Relaxed structures from a DFT study of AlMe2Cl adsorbed on bare α-quartz SiO2(0001), closed by siloxane bridges

They can include metastable forms and reference structures, such as a clean host or a free molecule. Learned potentials proposed many of the starting structures, and made any amorphous part.

A slab (AlC2ClH20O77Si35), relaxed in r2SCAN+rVV10 with the first 56 atoms held:
136
Lattice="12.8783 0 0 -6.4392 11.153 0 0 0 29" pbc="T T F"
O 4.898 0.035 5
H 0.004 0.703 5.009
O 0.299 1.628 5
H 8.283 2.296 5.009
O 8.578 3.221 5
H 3.683 3.89 5.009
O 3.978 4.815 5
H -0.916 5.483 5.009
O -0.621 6.408 5
H 7.363 7.076 5.009
O 7.658 8.001 5
H 2.764 8.669 5.009
O 3.058 9.595 5
H -1.836 10.263 5.009
H 6.634 0.006 5.192
H 2.035 1.599 5.192
H 10.314 3.192 5.192
H 5.714 4.786 5.192
H 1.115 6.379 5.192
H -3.485 7.972 5.192
H 4.794 9.565 5.192
O 7.541 0.274 5.441
O 2.942 1.867 5.441
O -1.658 3.46 5.441
O 6.621 5.053 5.441
O 2.022 6.647 5.441
O -2.578 8.24 5.441
O 5.701 9.833 5.441
Si 4.106 0.968 6.098
Si -0.493 2.562 6.098
Si 7.786 4.155 6.098
Si 3.187 5.748 6.098
Si -1.413 7.341 6.098
Si 6.866 8.935 6.098
Si 2.267 10.528 6.098
O 9.677 0.513 6.697
O 5.077 2.107 6.697
O 0.478 3.7 6.697
O 8.757 5.293 6.697
O 4.157 6.887 6.697
O -0.442 8.48 6.697
O -5.042 10.073 6.697
O -0.869 1.538 7.291
O 7.41 3.131 7.291
O 2.81 4.724 7.291
O -1.789 6.317 7.291
O 6.49 7.911 7.291
O 1.891 9.504 7.291
O -2.709 11.097 7.291
Si 10.744 0.739 7.89
Si 6.144 2.333 7.89
Si 1.545 3.926 7.89
Si -3.054 5.519 7.89
Si 5.224 7.113 7.89
Si 0.625 8.706 7.89
Si -3.974 10.299 7.89
O 1.032 7.253 8.447
O 6.543 0.881 8.461
O 1.96 2.481 8.469
O 10.221 4.066 8.458
O 5.638 5.664 8.454
O -3.578 8.85 8.463
O 4.707 10.44 8.456
O 10.14 1.569 9.128
O 5.551 3.171 9.131
O 0.95 4.761 9.131
O -3.643 6.356 9.133
O 4.615 7.942 9.126
O 0.037 9.54 9.135
O -4.564 11.143 9.135
Si 1.869 1.487 9.727
Si 10.13 3.068 9.714
Si 5.55 4.672 9.716
Si 0.945 6.264 9.71
Si -3.655 7.854 9.723
Si 4.612 9.441 9.711
Si 0.026 11.04 9.722
O 7.709 0.24 10.692
O 0.565 1.626 10.687
O 3.08 1.835 10.737
O 8.825 3.179 10.67
O -1.497 3.397 10.681
O 4.235 4.791 10.657
O 6.793 5.016 10.69
O -0.37 6.384 10.652
O 2.188 6.615 10.681
O 7.914 7.954 10.676
O -2.411 8.21 10.691
O 3.306 9.554 10.666
O 5.866 9.774 10.674
O -1.287 11.143 10.673
Si 7.838 0.316 12.308
Si 0.504 1.412 12.295
Si 3.262 1.894 12.345
Si 8.79 3.024 12.297
Si -1.362 3.498 12.291
Si 4.197 4.626 12.282
Si 6.918 5.093 12.307
Si -0.407 6.211 12.276
Si 2.316 6.688 12.297
Si 7.878 7.796 12.301
Si -2.28 8.274 12.307
Si 3.273 9.397 12.292
Si 5.998 9.853 12.287
Si -1.318 10.975 12.299
O -5.831 11.01 12.645
O 8.873 1.472 12.706
O 4.285 3.07 12.668
O -0.316 4.651 12.651
O 7.957 6.244 12.709
O 3.35 7.843 12.699
O -1.237 9.423 12.705
O 2.841 5.266 12.841
O -1.757 6.851 12.845
O 3.763 0.462 12.854
O 6.384 0.592 12.936
O -0.82 2.09 12.868
O 7.445 3.677 12.859
O 10.069 3.78 12.929
O 5.463 5.383 12.927
O 0.862 6.965 12.925
O 6.527 8.447 12.857
O -3.731 8.558 12.94
O 1.93 10.054 12.858
O 4.551 10.155 12.921
O 1.786 2.144 13.036
H 1.178 4.85 14.975
H 12.548 0.547 15.26
Al 1.576 2.319 15.274
H -5.183 10.91 15.296
H -0.346 4.047 15.38
C 0.691 0.625 15.642
C 0.731 4.044 15.56
Cl 3.68 2.306 15.663
H 0.876 4.303 16.615
H 0.619 0.538 16.732

A slab (AlC2ClH20O77Si35), relaxed in r2SCAN+rVV10 with the first 56 atoms held:
136
Lattice="12.8783 0 0 -6.4392 11.153 0 0 0 29" pbc="T T F"
O 4.898 0.035 5
H 0.004 0.703 5.009
O 0.299 1.628 5
H 8.283 2.296 5.009
O 8.578 3.221 5
H 3.683 3.89 5.009
O 3.978 4.815 5
H -0.916 5.483 5.009
O -0.621 6.408 5
H 7.363 7.076 5.009
O 7.658 8.001 5
H 2.764 8.669 5.009
O 3.058 9.595 5
H -1.836 10.263 5.009
H 6.634 0.006 5.192
H 2.035 1.599 5.192
H 10.314 3.192 5.192
H 5.714 4.786 5.192
H 1.115 6.379 5.192
H -3.485 7.972 5.192
H 4.794 9.565 5.192
O 7.541 0.274 5.441
O 2.942 1.867 5.441
O -1.658 3.46 5.441
O 6.621 5.053 5.441
O 2.022 6.647 5.441
O -2.578 8.24 5.441
O 5.701 9.833 5.441
Si 4.106 0.968 6.098
Si -0.493 2.562 6.098
Si 7.786 4.155 6.098
Si 3.187 5.748 6.098
Si -1.413 7.341 6.098
Si 6.866 8.935 6.098
Si 2.267 10.528 6.098
O 9.677 0.513 6.697
O 5.077 2.107 6.697
O 0.478 3.7 6.697
O 8.757 5.293 6.697
O 4.157 6.887 6.697
O -0.442 8.48 6.697
O -5.042 10.073 6.697
O -0.869 1.538 7.291
O 7.41 3.131 7.291
O 2.81 4.724 7.291
O -1.789 6.317 7.291
O 6.49 7.911 7.291
O 1.891 9.504 7.291
O -2.709 11.097 7.291
Si 10.744 0.739 7.89
Si 6.144 2.333 7.89
Si 1.545 3.926 7.89
Si -3.054 5.519 7.89
Si 5.224 7.113 7.89
Si 0.625 8.706 7.89
Si -3.974 10.299 7.89
O 1.038 7.254 8.447
O 6.542 0.881 8.462
O 1.961 2.482 8.469
O 10.22 4.065 8.455
O 5.636 5.664 8.457
O -3.578 8.851 8.464
O 4.706 10.44 8.456
O 10.136 1.568 9.126
O 5.553 3.17 9.132
O 0.95 4.762 9.13
O -3.641 6.356 9.134
O 4.612 7.942 9.124
O 0.036 9.54 9.135
O -4.564 11.145 9.135
Si 1.87 1.488 9.728
Si 10.129 3.067 9.712
Si 5.551 4.671 9.718
Si 0.948 6.265 9.71
Si -3.653 7.854 9.725
Si 4.612 9.44 9.711
Si 0.027 11.04 9.722
O -0.367 6.391 10.649
O 7.709 0.24 10.693
O 0.578 1.638 10.697
O 3.094 1.834 10.727
O 8.824 3.18 10.668
O -1.496 3.393 10.675
O 4.237 4.781 10.663
O 6.792 5.019 10.693
O 2.192 6.608 10.684
O 7.917 7.951 10.678
O -2.408 8.212 10.691
O 3.306 9.554 10.665
O 5.867 9.767 10.671
O -1.285 11.143 10.675
Si 7.844 0.316 12.309
Si 0.51 1.411 12.309
Si 3.265 1.896 12.332
Si 8.795 3.025 12.295
Si -1.357 3.494 12.285
Si 4.199 4.626 12.286
Si 6.923 5.093 12.309
Si -0.405 6.21 12.271
Si 2.318 6.689 12.299
Si 7.88 7.797 12.304
Si -2.278 8.273 12.307
Si 3.28 9.399 12.292
Si 6.005 9.854 12.285
Si -1.314 10.974 12.299
O -0.309 4.649 12.636
O -5.811 11.004 12.621
O 8.876 1.474 12.704
O 4.278 3.071 12.691
O 7.959 6.244 12.712
O 3.352 7.844 12.699
O -1.237 9.423 12.708
O 2.847 5.269 12.85
O -1.754 6.849 12.843
O 3.776 0.475 12.864
O 6.389 0.59 12.939
O -0.82 2.088 12.866
O 7.449 3.677 12.859
O 10.074 3.783 12.922
O 5.467 5.378 12.934
O 0.863 6.964 12.925
O 6.526 8.445 12.855
O -3.728 8.556 12.941
O 1.936 10.054 12.859
O 4.558 10.159 12.916
O 1.797 2.156 13.034
H 0.993 4.955 15.037
H 4.226 1.689 15.246
Al 1.727 2.484 15.253
H -0.426 3.926 15.296
H 4.128 3.443 15.435
C 0.628 4.06 15.544
Cl 0.731 0.639 15.683
C 3.629 2.499 15.668
H 0.668 4.268 16.62
H 3.686 2.379 16.757

A slab (AlC2ClH20O77Si35), relaxed in r2SCAN+rVV10 with the first 56 atoms held:
136
Lattice="12.8783 0 0 -6.4392 11.153 0 0 0 29" pbc="T T F"
O 4.898 0.035 5
H 0.004 0.703 5.009
O 0.299 1.628 5
H 8.283 2.296 5.009
O 8.578 3.221 5
H 3.683 3.89 5.009
O 3.978 4.815 5
H -0.916 5.483 5.009
O -0.621 6.408 5
H 7.363 7.076 5.009
O 7.658 8.001 5
H 2.764 8.669 5.009
O 3.058 9.595 5
H -1.836 10.263 5.009
H 6.634 0.006 5.192
H 2.035 1.599 5.192
H 10.314 3.192 5.192
H 5.714 4.786 5.192
H 1.115 6.379 5.192
H -3.485 7.972 5.192
H 4.794 9.565 5.192
O 7.541 0.274 5.441
O 2.942 1.867 5.441
O -1.658 3.46 5.441
O 6.621 5.053 5.441
O 2.022 6.647 5.441
O -2.578 8.24 5.441
O 5.701 9.833 5.441
Si 4.106 0.968 6.098
Si -0.493 2.562 6.098
Si 7.786 4.155 6.098
Si 3.187 5.748 6.098
Si -1.413 7.341 6.098
Si 6.866 8.935 6.098
Si 2.267 10.528 6.098
O 9.677 0.513 6.697
O 5.077 2.107 6.697
O 0.478 3.7 6.697
O 8.757 5.293 6.697
O 4.157 6.887 6.697
O -0.442 8.48 6.697
O -5.042 10.073 6.697
O -0.869 1.538 7.291
O 7.41 3.131 7.291
O 2.81 4.724 7.291
O -1.789 6.317 7.291
O 6.49 7.911 7.291
O 1.891 9.504 7.291
O -2.709 11.097 7.291
Si 10.744 0.739 7.89
Si 6.144 2.333 7.89
Si 1.545 3.926 7.89
Si -3.054 5.519 7.89
Si 5.224 7.113 7.89
Si 0.625 8.706 7.89
Si -3.974 10.299 7.89
O 1.042 7.255 8.445
O 6.541 0.881 8.462
O 1.959 2.481 8.469
O 10.22 4.066 8.459
O 5.635 5.663 8.456
O -3.579 8.85 8.462
O 4.709 10.441 8.458
O 10.13 1.567 9.123
O 5.553 3.17 9.132
O 0.95 4.763 9.129
O -3.641 6.357 9.133
O 4.62 7.944 9.127
O 0.036 9.54 9.135
O -4.564 11.143 9.136
Si 1.871 1.486 9.725
Si 10.126 3.064 9.714
Si 5.55 4.671 9.718
Si 0.948 6.267 9.71
Si -3.655 7.855 9.723
Si 4.616 9.442 9.714
Si 0.027 11.039 9.722
O -0.371 6.404 10.641
O 7.709 0.239 10.693
O 0.578 1.626 10.697
O 3.095 1.832 10.724
O 8.819 3.179 10.668
O -1.5 3.377 10.68
O 4.236 4.781 10.662
O 6.792 5.019 10.692
O 2.191 6.606 10.686
O 7.914 7.953 10.677
O -2.414 8.22 10.691
O 3.309 9.553 10.669
O 5.868 9.779 10.677
O -1.285 11.143 10.676
Si 7.845 0.316 12.308
Si 0.508 1.415 12.306
Si 3.268 1.897 12.328
Si 8.795 3.027 12.295
Si -1.357 3.496 12.291
Si 4.195 4.628 12.286
Si 6.92 5.092 12.309
Si -0.407 6.215 12.265
Si 2.312 6.685 12.303
Si 7.877 7.796 12.302
Si -2.281 8.273 12.307
Si 3.275 9.393 12.295
Si 5.999 9.855 12.291
Si -1.312 10.973 12.3
O -0.306 4.653 12.609
O 8.877 1.474 12.704
O 4.281 3.071 12.686
O 7.956 6.245 12.711
O 3.349 7.84 12.702
O -1.241 9.424 12.711
O -5.829 11.011 12.656
O 2.842 5.265 12.847
O -1.76 6.848 12.837
O 3.778 0.476 12.867
O 6.39 0.59 12.94
O -0.819 2.088 12.87
O 7.447 3.676 12.86
O 10.072 3.785 12.923
O 5.465 5.379 12.933
O 0.856 6.973 12.919
O 6.527 8.448 12.858
O -3.732 8.558 12.942
O 1.933 10.054 12.86
O 4.552 10.153 12.925
O 1.801 2.142 13.034
H 4.325 1.817 15.248
H -0.195 0.571 15.282
Al 1.748 2.298 15.274
H -5.067 10.896 15.299
H 4.01 3.55 15.404
Cl 0.558 4.045 15.559
C 0.831 0.624 15.655
C 3.638 2.557 15.665
H 0.762 0.535 16.745
H 3.725 2.474 16.755

A slab (AlC2ClH20O77Si35), relaxed in r2SCAN+rVV10 with the first 56 atoms held:
136
Lattice="12.8783 0 0 -6.4392 11.153 0 0 0 29" pbc="T T F"
O 4.898 0.035 5
H 0.004 0.703 5.009
O 0.299 1.628 5
H 8.283 2.296 5.009
O 8.578 3.221 5
H 3.683 3.89 5.009
O 3.978 4.815 5
H -0.916 5.483 5.009
O -0.621 6.408 5
H 7.363 7.076 5.009
O 7.658 8.001 5
H 2.764 8.669 5.009
O 3.058 9.595 5
H -1.836 10.263 5.009
H 6.634 0.006 5.192
H 2.035 1.599 5.192
H 10.314 3.192 5.192
H 5.714 4.786 5.192
H 1.115 6.379 5.192
H -3.485 7.972 5.192
H 4.794 9.565 5.192
O 7.541 0.274 5.441
O 2.942 1.867 5.441
O -1.658 3.46 5.441
O 6.621 5.053 5.441
O 2.022 6.647 5.441
O -2.578 8.24 5.441
O 5.701 9.833 5.441
Si 4.106 0.968 6.098
Si -0.493 2.562 6.098
Si 7.786 4.155 6.098
Si 3.187 5.748 6.098
Si -1.413 7.341 6.098
Si 6.866 8.935 6.098
Si 2.267 10.528 6.098
O 9.677 0.513 6.697
O 5.077 2.107 6.697
O 0.478 3.7 6.697
O 8.757 5.293 6.697
O 4.157 6.887 6.697
O -0.442 8.48 6.697
O -5.042 10.073 6.697
O -0.869 1.538 7.291
O 7.41 3.131 7.291
O 2.81 4.724 7.291
O -1.789 6.317 7.291
O 6.49 7.911 7.291
O 1.891 9.504 7.291
O -2.709 11.097 7.291
Si 10.744 0.739 7.89
Si 6.144 2.333 7.89
Si 1.545 3.926 7.89
Si -3.054 5.519 7.89
Si 5.224 7.113 7.89
Si 0.625 8.706 7.89
Si -3.974 10.299 7.89
O 4.726 10.443 8.447
O 6.543 0.884 8.463
O 1.951 2.478 8.46
O 10.219 4.064 8.455
O 5.619 5.665 8.469
O 1.051 7.262 8.465
O -3.567 8.849 8.46
O 10.143 1.568 9.13
O 5.544 3.175 9.131
O 0.929 4.759 9.121
O -3.639 6.357 9.135
O 4.632 7.953 9.13
O 0.037 9.542 9.133
O -4.578 11.132 9.126
Si 1.863 1.477 9.714
Si 10.137 3.068 9.714
Si 5.539 4.671 9.731
Si 0.943 6.254 9.71
Si -3.649 7.857 9.722
Si 4.636 9.455 9.71
Si 0.028 11.042 9.724
O 3.318 9.585 10.647
O 7.711 0.247 10.691
O 0.555 1.591 10.667
O 3.115 1.809 10.678
O 8.833 3.177 10.672
O -1.488 3.412 10.673
O 4.234 4.799 10.698
O 6.792 5.012 10.694
O -0.363 6.407 10.655
O 2.198 6.53 10.696
O 7.918 7.965 10.671
O -2.407 8.21 10.694
O 5.878 9.798 10.686
O -1.28 11.14 10.679
Si 7.844 0.317 12.307
Si 0.526 1.437 12.292
Si 3.252 1.898 12.292
Si 8.805 3.023 12.298
Si -1.35 3.502 12.286
Si 4.229 4.613 12.321
Si 6.939 5.096 12.309
Si -0.399 6.221 12.276
Si 2.335 6.69 12.296
Si 7.881 7.809 12.296
Si -2.275 8.285 12.31
Si 3.284 9.412 12.269
Si 6.008 9.879 12.301
Si -1.317 10.988 12.305
O -0.306 4.662 12.644
O 3.379 7.848 12.63
O 8.881 1.47 12.708
O 4.3 3.051 12.651
O 7.971 6.256 12.699
O -1.237 9.435 12.713
O -5.839 11.037 12.702
O 1.934 10.046 12.845
O 3.771 0.486 12.858
O 6.393 0.593 12.943
O -0.817 2.097 12.857
O 1.801 2.201 12.92
O 7.462 3.682 12.863
O 10.08 3.788 12.924
O 5.49 5.389 12.944
O -1.739 6.868 12.858
O 0.884 6.961 12.928
O 6.533 8.464 12.857
O -3.727 8.566 12.94
O 4.551 10.161 12.924
O 2.887 5.293 12.954
H 0.616 3.6 15.032
H 4.039 7.354 15.238
H 2.33 7.824 15.297
H -0.019 5.223 15.359
Al 2.568 5.24 15.355
C 0.783 4.52 15.595
Cl 4.134 3.834 15.697
C 3.063 7.096 15.653
H 0.68 4.263 16.655
H 3.136 7.234 16.738
